Relaxed point defects in InSb (P63mc)

Each is one defect in a periodic cell, named by the atoms that it adds and removes. Nearby atoms may have rearranged, and its site needn't be the most stable one. Unless it was free, the lattice is the bulk crystal's, which may come from another functional.

One Sb vacancy (In48Sb47, charge +3), relaxed in r2SCAN+rVV10:
95
Lattice="0 0 15.1499 13.7904 7.9619 0 0 15.9238 0" pbc="T T T"
Sb 4.66 2.73 2.773
Sb 6.927 6.649 2.818
Sb 2.401 6.65 2.775
Sb 0.024 10.612 2.818
Sb 4.609 10.635 2.798
Sb 9.168 10.699 2.771
Sb 2.271 14.544 2.767
Sb 6.91 14.609 2.814
Sb 11.437 14.593 2.769
Sb 9.214 18.566 2.799
Sb 11.547 22.48 2.775
In 2.32 9.318 3.784
In 6.885 9.298 3.768
In 4.616 13.276 3.776
In 6.923 17.246 3.783
In 11.507 17.261 3.774
In 9.192 21.206 3.77
In 4.656 5.338 3.856
In 0.025 5.849 3.941
In 11.008 9.002 3.947
In 0.021 13.226 3.861
In 9.17 13.304 3.862
In 2.779 16.996 3.938
Sb 2.29 9.289 6.602
Sb 6.873 9.282 6.591
Sb 4.591 13.254 6.596
Sb 6.893 17.241 6.601
Sb 11.474 17.251 6.594
Sb 9.179 21.217 6.592
Sb 4.603 5.307 6.656
Sb 11.448 9.261 6.684
Sb 9.179 13.267 6.66
Sb 13.787 13.293 6.674
Sb 2.317 17.227 6.671
Sb 13.783 21.214 6.658
In 13.783 10.608 7.541
In 6.915 6.644 7.569
In 2.33 6.663 7.596
In 4.589 10.608 7.562
In 9.134 10.616 7.601
In 2.309 14.547 7.597
In 6.87 14.597 7.57
In 11.46 14.627 7.594
In 13.779 18.548 7.569
In 4.638 18.583 7.595
In 9.185 18.573 7.561
In 11.469 22.502 7.599
Sb 0.012 2.662 10.377
Sb 4.624 2.668 10.415
Sb 6.916 6.649 10.39
Sb 2.325 6.653 10.415
Sb 0.014 10.61 10.39
Sb 4.611 10.624 10.387
Sb 9.183 10.628 10.419
Sb 2.315 14.589 10.416
Sb 6.895 14.615 10.391
Sb 11.491 14.617 10.415
Sb 9.208 18.585 10.385
Sb 11.497 22.54 10.417
In 0.007 5.331 11.304
In 4.618 5.323 11.341
In 9.179 5.299 11.349
In 2.308 9.309 11.345
In 11.48 9.281 11.296
In 0.006 13.255 11.335
In 4.614 13.266 11.347
In 9.179 13.286 11.334
In 2.319 17.25 11.307
In 6.915 17.255 11.345
In 11.496 17.273 11.348
In 6.882 9.287 11.351
Sb 4.613 5.316 14.168
Sb 11.389 9.224 14.161
Sb 2.28 9.299 14.171
Sb 6.862 9.265 14.175
Sb 4.608 13.245 14.173
Sb 9.158 13.272 14.16
Sb 13.782 13.345 14.168
Sb 2.359 17.203 14.171
Sb 6.9 17.226 14.171
Sb 11.479 17.265 14.175
Sb 9.162 21.21 14.174
Sb 13.781 21.192 14.162
In 13.768 10.601 14.513
In 6.903 6.632 15.147
In 2.339 6.655 15.093
In 4.586 10.601 15.125
In 9.136 10.63 15.09
In 2.296 14.536 15.082
In 6.881 14.591 15.142
In 11.441 14.614 15.083
In 4.638 18.597 15.088
In 9.182 18.568 15.127
In 13.782 18.559 15.146
In 11.484 22.492 15.091

In in place of one Sb atom (In49Sb47, charge -2), relaxed in r2SCAN+rVV10:
96
Lattice="0 0 15.1499 13.7904 7.9619 0 0 15.9238 0" pbc="T T T"
In 2.258 6.618 0.036
In 6.882 6.623 0.016
In 11.479 6.667 0.034
In 4.588 10.606 0.003
In 9.21 10.583 0.031
In 2.312 14.621 0.031
In 6.9 14.584 0.022
In 11.528 14.584 0.029
In 4.563 18.543 0.034
In 13.78 18.585 0.02
In 13.772 10.596 0.104
In 0.034 2.672 2.827
Sb 6.891 6.633 2.849
Sb 4.615 10.609 2.833
Sb 9.202 18.598 2.828
Sb 2.269 6.654 2.868
Sb 11.475 6.671 2.865
Sb 0.009 10.628 2.852
Sb 9.211 10.58 2.862
Sb 2.352 14.599 2.86
Sb 6.911 14.599 2.854
Sb 11.521 14.643 2.86
Sb 4.606 18.539 2.865
In 0.002 13.301 3.749
In 9.221 13.256 3.747
In 2.206 1.358 3.766
In 4.567 5.29 3.755
In 9.194 5.311 3.783
In 2.313 9.299 3.78
In 6.895 9.29 3.788
In 11.603 9.361 3.776
In 4.614 13.247 3.786
In 13.764 13.175 3.77
In 6.916 17.263 3.78
In 11.479 17.28 3.788
Sb 4.57 5.291 6.604
Sb 2.287 9.281 6.623
Sb 6.884 9.274 6.625
Sb 11.47 9.276 6.626
Sb 4.588 13.258 6.626
Sb 9.191 13.255 6.597
Sb 13.774 13.285 6.625
Sb 2.303 17.227 6.624
Sb 6.885 17.243 6.621
Sb 11.478 17.242 6.626
Sb 9.185 21.224 6.622
Sb 13.78 21.231 6.598
In 0 2.652 7.564
In 2.282 6.624 7.583
In 6.872 6.613 7.564
In 11.492 6.637 7.576
In 4.591 10.605 7.576
In 9.195 10.607 7.579
In 2.289 14.593 7.582
In 6.903 14.583 7.563
In 11.486 14.582 7.583
In 4.578 18.563 7.58
In 9.185 18.571 7.578
In 13.783 18.584 7.563
Sb 0.016 2.661 10.405
Sb 4.615 2.671 10.41
Sb 2.322 6.644 10.413
Sb 6.898 6.638 10.406
Sb 0.009 10.628 10.405
Sb 4.603 10.618 10.414
Sb 9.19 10.636 10.406
Sb 2.305 14.58 10.409
Sb 6.909 14.601 10.405
Sb 11.481 14.609 10.413
Sb 9.202 18.587 10.415
Sb 11.507 22.544 10.406
In 11.481 9.283 11.339
In 4.599 5.312 11.404
In 9.191 5.315 11.377
In 2.294 9.293 11.377
In 6.897 9.29 11.372
In 0.002 13.271 11.404
In 4.604 13.271 11.373
In 9.191 13.275 11.405
In 13.788 13.291 11.356
In 2.315 17.238 11.356
In 6.895 17.253 11.373
In 11.495 17.258 11.373
Sb 2.264 1.328 14.168
Sb 4.571 5.29 14.233
Sb 9.189 5.306 14.206
Sb 2.278 9.276 14.208
Sb 6.889 9.279 14.203
Sb 11.494 9.29 14.152
Sb 13.782 13.231 14.167
Sb 4.591 13.262 14.202
Sb 9.202 13.253 14.234
Sb 6.876 17.24 14.203
Sb 11.487 17.24 14.2
Sb 13.783 21.247 14.233
In 9.186 18.569 15.148
